Relaxed structures: P63/mmc TiSe(10-10) on Pm-3m BaMoO3(110)

3 cells of TiSe(10-10) on 3 of BaMoO3(110), with [0001] along [1-11]; the film is strained by +3.4% and −3.6% in the plane and +0.0% along its normal. The learned potential PET-MAD placed the film on the substrate, for up to three pairs of terminations. DFT then relaxed up to 6 Å on each side of the interface, with the rest of the substrate held and the rest of the film rigid, and the same atoms of each slab alone.

The interface (15 Ba, 15 Mo, 45 O, 24 Se and 24 Ti atoms), relaxed in r2SCAN+rVV10:
123
Lattice="4.0299 5.6992 0 -8.0599 5.6992 0 0 0 40.32" pbc="T T F"
O -2.012 4.242 7.198
O 2.018 4.242 7.198
O -2.012 9.942 7.198
Ba -0.003 0.063 8.431
Ba -4.033 5.762 8.431
Ba -0.003 5.762 8.431
O -4.029 2.864 8.534
O 0.001 2.864 8.534
Mo -2.018 3.026 8.493
Mo 2.012 3.026 8.493
O -4.029 8.563 8.534
Mo -2.018 8.725 8.493
O -6.045 7.083 9.864
O -2.015 7.083 9.864
O 2.015 7.083 9.864
O -2.015 4.202 10.023
O 2.015 4.202 10.023
O -2.015 9.902 10.023
O -0.001 0.003 11.326
Mo -6.046 5.703 11.346
O -4.031 5.703 11.326
Mo -2.016 5.703 11.346
O -0.001 5.703 11.326
Mo 2.014 5.703 11.346
Ba -0.004 2.821 11.368
Ba -4.034 8.52 11.368
Ba -0.004 8.52 11.368
O -2.015 1.425 12.781
O -6.045 4.274 12.781
O -2.015 4.274 12.781
O 2.015 4.274 12.781
O -6.045 7.124 12.781
O -2.015 7.124 12.781
Ba 0 0 14.206
O -4.03 2.85 14.206
Mo -2.015 2.85 14.206
O 0 2.85 14.206
Mo 2.015 2.85 14.206
Ba -4.03 5.699 14.206
Ba 0 5.699 14.206
O -4.03 8.549 14.206
Mo -2.015 8.549 14.206
O -2.021 1.439 15.617
O -6.043 4.281 15.624
O 2.015 4.286 15.616
O -6.042 7.132 15.618
O -2.003 7.14 15.645
O -2.015 4.277 15.651
O -0.01 0.031 17.034
Ba -0.013 2.873 17.037
Mo -6.042 5.702 17.048
Mo 2 5.725 17.036
Ba -4.011 2.86 17.072
O -4.02 5.713 17.062
Mo -2.001 5.717 17.111
O 0.005 5.703 17.058
Ba -4.016 8.556 17.054
O 2.023 4.301 18.421
O -2.077 1.471 18.475
O -6.027 7.092 18.456
O -1.96 7.113 18.547
O -1.987 9.932 18.456
O -2.044 4.324 18.576
Ba -0.039 0.081 19.797
O 0.07 2.853 19.769
Ba -4.167 5.513 19.811
O -4.058 8.636 19.771
Mo 1.994 2.853 19.869
Ba 0.107 5.689 19.911
Mo -1.863 2.853 20.027
Mo -2.051 8.498 19.974
O 0.019 8.424 20.436
O 2.227 4.347 21.345
O -1.761 1.294 21.445
O -2.289 9.975 21.407
Ti -4.113 8.929 21.79
Se -2.57 6.912 21.943
Se -6.178 7.301 22.102
Ti -3.13 2.437 22.208
Se -1.084 3.913 22.332
Ti 1.424 4.09 23.129
Ti -0.481 1.305 23.227
Ti -6.116 5.056 23.151
Ti -1.092 6.044 23.709
Se -1.022 8.677 24.132
Se 1.296 6.439 24.244
Se -4.235 10.142 24.15
Se -4.778 6.432 25.08
Se 0.582 2.666 25.166
Se -2.115 4.496 25.323
Ti -7.153 5.973 26.084
Ti 0.217 5.083 26.188
Ti -2.333 6.865 26.206
Ti -5.156 8.807 26.206
Ti -1.652 2.112 26.285
Ti -4.491 4.168 26.327
Se -2.788 9.273 27.148
Se 2.613 5.46 27.186
Se -0.038 7.452 27.211
Se -0.733 3.611 28.185
Se -3.419 5.511 28.185
Se -6.106 7.41 28.185
Ti -0.373 1.273 29.214
Ti -3.059 3.172 29.214
Ti 1.59 4.049 29.214
Ti -5.746 5.072 29.214
Ti -1.096 5.949 29.214
Ti -3.783 7.849 29.214
Se 1.281 6.46 30.012
Se -1.406 8.36 30.012
Se -4.092 10.26 30.012
Se 0.611 2.663 31.32
Se -2.076 4.563 31.32
Se -4.762 6.463 31.32
Ti -1.854 2.028 31.869
Ti -4.541 3.928 31.869
Ti 0.386 5.196 31.874
Ti -7.227 5.828 31.869
Ti -2.301 7.096 31.874
Ti -4.987 8.996 31.874
Se 2.628 5.515 33.172
Se -0.059 7.415 33.172
Se -2.746 9.315 33.172

The strained slab of P63/mmc TiSe(10-10) alone (24 Se and 24 Ti atoms), relaxed in r2SCAN+rVV10:
48
Lattice="4.0299 5.6992 0 -8.0599 5.6992 0 0 0 24" pbc="T T F"
Se -0.721 3.613 6.494
Se -3.408 5.513 6.494
Se -6.094 7.413 6.494
Ti -0.288 1.377 7.74
Ti -2.974 3.276 7.74
Ti 1.532 3.95 7.74
Ti -5.661 5.176 7.74
Ti -1.155 5.849 7.74
Ti -3.841 7.749 7.74
Se 1.294 6.463 8.308
Se -1.393 8.362 8.308
Se -4.08 10.262 8.308
Se 0.622 2.663 9.621
Se -2.064 4.562 9.621
Se -4.751 6.462 9.621
Ti -1.754 2.152 10.374
Ti -4.441 4.052 10.374
Ti 0.312 5.073 10.374
Ti -7.127 5.951 10.374
Ti -2.375 6.973 10.374
Ti -5.062 8.873 10.374
Se 2.637 5.513 11.447
Se -0.05 7.412 11.447
Se -2.736 9.312 11.447
Se -0.719 3.612 12.485
Se -3.406 5.511 12.485
Se -6.092 7.411 12.485
Ti -0.359 1.274 13.514
Ti -3.046 3.173 13.514
Ti 1.604 4.05 13.514
Ti -5.732 5.073 13.514
Ti -1.083 5.95 13.514
Ti -3.769 7.85 13.514
Se 1.295 6.461 14.312
Se -1.392 8.361 14.312
Se -4.079 10.26 14.312
Se 0.624 2.664 15.62
Se -2.062 4.564 15.62
Se -4.749 6.463 15.62
Ti -1.841 2.029 16.169
Ti -4.527 3.929 16.169
Ti 0.399 5.197 16.174
Ti -7.214 5.829 16.169
Ti -2.287 7.097 16.174
Ti -4.974 8.996 16.174
Se 2.641 5.516 17.472
Se -0.045 7.416 17.472
Se -2.732 9.316 17.472
